Relaxed surfaces of CdZnTe2 (I-42d)

Miller indices refer to the conventional cell with roughly a = 6.4 Å, c = 12.6 Å. A slab's termination, or an adsorbate's site, needn't be the most stable one. Unless it was free, the lattice is the bulk crystal's, which may come from another functional.

A (103) slab (12 Cd, 24 Te and 12 Zn atoms), relaxed in r2SCAN+rVV10:
48
Lattice="6.3214 0 0 0 22.6998 0 0 0 24.8025" pbc="T T F"
Te 1.847 7.157 6.975
Te 1.445 11.488 7.823
Te 4.606 0.305 8.01
Zn 2.703 9.212 8.069
Te 1.309 15.988 8.639
Te 4.391 4.766 8.66
Zn 0.069 21.568 8.805
Cd 2.749 13.583 8.943
Cd 0.098 6.715 9.014
Cd 5.953 2.622 9.15
Te 4.817 9.085 9.621
Cd 2.9 17.701 9.947
Te 1.945 20.426 9.919
Zn 0.075 11.113 10.007
Zn 3.384 0.008 10.353
Te 5.01 13.385 10.555
Te 1.837 2.078 10.726
Zn 0.126 15.565 10.949
Zn 3.337 4.405 11.012
Te 1.51 6.233 11.556
Te 4.954 17.653 11.745
Cd 3.29 8.37 11.828
Cd 0.147 20.108 12.121
Te 1.545 10.651 12.247
Te 4.706 22.195 12.555
Cd 3.308 12.738 12.682
Cd 0.129 1.776 12.974
Te 1.793 15.192 13.057
Te 4.671 3.913 13.246
Zn 0.177 5.741 13.791
Zn 3.287 17.281 13.853
Te 4.997 8.068 14.076
Te 1.849 19.461 14.248
Zn 0.223 10.137 14.449
Zn 3.235 21.733 14.795
Te 5.105 12.42 14.883
Cd 6.06 15.145 14.856
Te 1.657 1.061 15.182
Cd 2.792 7.524 15.653
Cd 3.259 3.431 15.789
Cd 5.91 19.263 15.859
Zn 3.23 11.278 15.998
Te 1.23 5.38 16.143
Te 4.47 16.858 16.164
Zn 5.863 0.934 16.733
Te 1.446 9.841 16.792
Te 4.605 21.358 16.98
Te 5.008 2.988 17.828

A (001) slab (6 Cd, 12 Te and 6 Zn atoms), relaxed in r2SCAN+rVV10:
24
Lattice="6.3214 0 0 0 6.3214 0 0 0 33.0934" pbc="T T F"
Te 1.982 1.624 6.861
Cd 0.424 2.679 8.767
Zn 2.766 0.391 8.869
Te 4.742 1.43 10.301
Te 1.515 4.875 10.262
Cd 3.183 3.226 11.843
Zn 6.295 6.303 11.879
Te 1.44 1.593 13.39
Te 4.89 4.751 13.457
Cd 3.139 0.018 14.992
Zn 0.009 3.145 14.979
Te 4.741 1.735 16.547
Te 1.58 4.58 16.547
Cd 0.022 0.018 18.101
Zn 3.152 3.145 18.115
Te 4.592 4.751 19.636
Te 1.721 1.593 19.703
Zn 3.187 6.303 21.214
Cd 6.299 3.226 21.251
Te 4.74 1.43 22.793
Te 1.646 4.875 22.831
Zn 0.395 0.391 24.224
Cd 2.736 2.679 24.326
Te 1.178 1.624 26.233

A (110) slab (10 Cd, 20 Te and 10 Zn atoms), relaxed in r2SCAN+rVV10 with the first 16 atoms held:
40
Lattice="7.674 0 0 -2.4668 7.2667 0 0 0 34.7133" pbc="T T F"
Te 3.807 2.636 13.895
Zn 3.837 0 14.004
Cd -1.233 3.633 14.004
Te -1.135 6.447 14.114
Te 2.701 6.447 16.13
Zn 0 0 16.239
Cd 2.604 3.633 16.239
Te -0.03 2.636 16.349
Te -1.263 6.269 18.365
Cd 3.837 0 18.474
Zn -1.233 3.633 18.474
Te 3.935 2.814 18.583
Te 0.098 2.814 20.6
Cd 0 0 20.709
Zn 2.604 3.633 20.709
Te 2.574 6.269 20.818
Te 2.6 6.518 6.98
Te -0.197 2.732 7.184
Cd 2.216 3.92 7.844
Zn 7.268 0.248 7.861
Zn -1.224 3.619 9.424
Te -1.253 6.28 9.446
Cd 1.41 7.252 9.417
Te 3.944 2.796 9.691
Te 0.074 2.836 11.628
Cd 7.663 0.018 11.791
Zn 2.586 3.642 11.798
Te 2.555 6.285 11.847
Zn 3.819 0.008 22.916
Te 3.789 2.651 22.866
Cd 6.43 3.651 22.922
Te -1.16 6.469 23.085
Te 2.711 6.43 25.022
Te -0.019 2.647 25.267
Cd 2.644 3.619 25.297
Zn -2.457 7.253 25.29
Cd 3.449 0.287 26.869
Zn 6.035 3.881 26.852
Te -1.431 6.366 27.53
Te 3.833 2.885 27.733

A (102) slab (16 Cd, 32 Te and 16 Zn atoms), relaxed in r2SCAN+rVV10 with the first 18 atoms held:
64
Lattice="6.3214 0 0 0 17.7618 0 0 0 30.1374" pbc="T T F"
Te 4.741 6.491 11.847
Te 1.58 4.462 13.85
Cd 3.161 2.132 13.959
Zn 3.161 6.572 13.959
Te 1.735 8.792 13.959
Zn 3.161 11.012 13.959
Cd 3.161 15.453 13.959
Te 1.426 17.673 13.959
Te 1.58 13.123 14.067
Te 4.741 11.093 16.07
Cd 0 4.322 16.179
Te 4.586 6.542 16.179
Cd 0 8.763 16.179
Zn 0 13.203 16.179
Te 4.896 15.423 16.179
Zn 0 17.644 16.179
Te 4.741 1.992 16.287
Te 1.58 17.724 18.29
Te 4.654 2.363 6.975
Te 4.746 6.646 7.078
Te 4.434 15.527 7.1
Te 4.548 10.929 7.193
Cd 5.85 0.025 7.844
Zn 5.861 4.461 7.855
Zn 5.861 8.822 7.889
Cd 5.848 13.277 7.872
Cd 3.217 2.2 9.382
Cd 3.22 6.635 9.437
Zn 3.169 11.062 9.409
Zn 3.203 15.505 9.404
Te 1.576 8.94 9.462
Te 1.738 13.289 9.54
Te 1.459 4.416 9.573
Te 1.621 17.631 9.65
Te 4.721 15.596 11.602
Te 4.872 2.156 11.708
Te 4.547 11.048 11.703
Zn 0 17.705 11.749
Zn 6.312 4.368 11.766
Cd 6.298 8.84 11.779
Cd 6.305 13.261 11.764
Zn 3.151 2.086 18.372
Te 1.711 4.297 18.43
Zn 3.161 6.511 18.388
Cd 3.145 10.954 18.374
Te 1.387 13.167 18.434
Cd 3.137 15.376 18.359
Te 1.56 8.62 18.536
Te 4.781 6.585 20.488
Te 4.62 2.038 20.564
Te 4.898 10.926 20.597
Zn 0.042 8.711 20.734
Zn 0.008 13.154 20.728
Te 4.737 15.275 20.675
Cd 0.059 17.58 20.7
Cd 0.056 4.254 20.756
Zn 2.7 15.394 22.248
Zn 2.7 1.993 22.283
Cd 2.689 6.429 22.294
Cd 2.687 10.939 22.265
Te 1.387 13.286 22.944
Te 1.273 8.688 23.037
Te 1.586 17.569 23.06
Te 1.493 4.091 23.162

A (110) slab (4 Cd, 8 Te and 4 Zn atoms), relaxed in r2SCAN+rVV10:
16
Lattice="7.674 0 0 -2.4668 7.2667 0 0 0 21.3036" pbc="T T F"
Te 2.747 6.42 6.969
Te -0.061 2.639 7.147
Zn 7.397 0.169 7.892
Cd 2.339 3.832 7.875
Zn -1.109 3.535 9.365
Cd 1.526 7.184 9.369
Te -1.138 6.202 9.5
Te 4.059 2.724 9.748
Te 0.222 2.724 11.556
Te 2.699 6.202 11.803
Zn 2.728 3.535 11.938
Cd -2.311 7.184 11.934
Zn 3.56 0.169 13.411
Cd 6.176 3.832 13.429
Te 3.776 2.639 14.156
Te -1.09 6.42 14.335

A (110) slab with CO added as an adsorbate (1 C, 4 Cd, 1 O, 8 Te and 4 Zn atoms), relaxed in r2SCAN+rVV10 with the first 8 atoms held:
18
Lattice="7.674 0 0 -2.4668 7.2667 0 0 0 21.3036" pbc="T T F"
Te 2.747 6.42 5.719
Te -0.061 2.639 5.897
Zn 7.397 0.169 6.642
Cd 2.339 3.832 6.625
Zn -1.109 3.535 8.115
Cd 1.526 7.184 8.119
Te -1.138 6.202 8.25
Te 4.059 2.724 8.498
Te 0.223 2.733 10.313
Te 2.696 6.211 10.539
Zn 2.738 3.543 10.681
Cd -2.306 7.188 10.671
Cd 6.177 3.844 12.182
Zn 3.733 0.072 12.415
Te 3.776 2.654 12.904
Te -1.102 6.436 13.08
C 2.362 6.638 14.145
O 2.834 6.286 15.104

A (110) slab with CO added as an adsorbate (1 C, 4 Cd, 1 O, 8 Te and 4 Zn atoms), relaxed in r2SCAN+rVV10 with the first 8 atoms held:
18
Lattice="7.674 0 0 -2.4668 7.2667 0 0 0 21.3036" pbc="T T F"
Te 2.747 6.42 5.719
Te -0.061 2.639 5.897
Zn 7.397 0.169 6.642
Cd 2.339 3.832 6.625
Zn -1.109 3.535 8.115
Cd 1.526 7.184 8.119
Te -1.138 6.202 8.25
Te 4.059 2.724 8.498
Te 0.22 2.724 10.293
Te 2.692 6.204 10.561
Zn 2.726 3.536 10.678
Cd -2.313 7.18 10.673
Zn 3.551 0.168 12.17
Cd 6.28 3.744 12.308
Te 3.774 2.642 12.898
Te -1.103 6.418 13.08
C -0.105 2.769 14.351
O 0.271 2.568 15.392
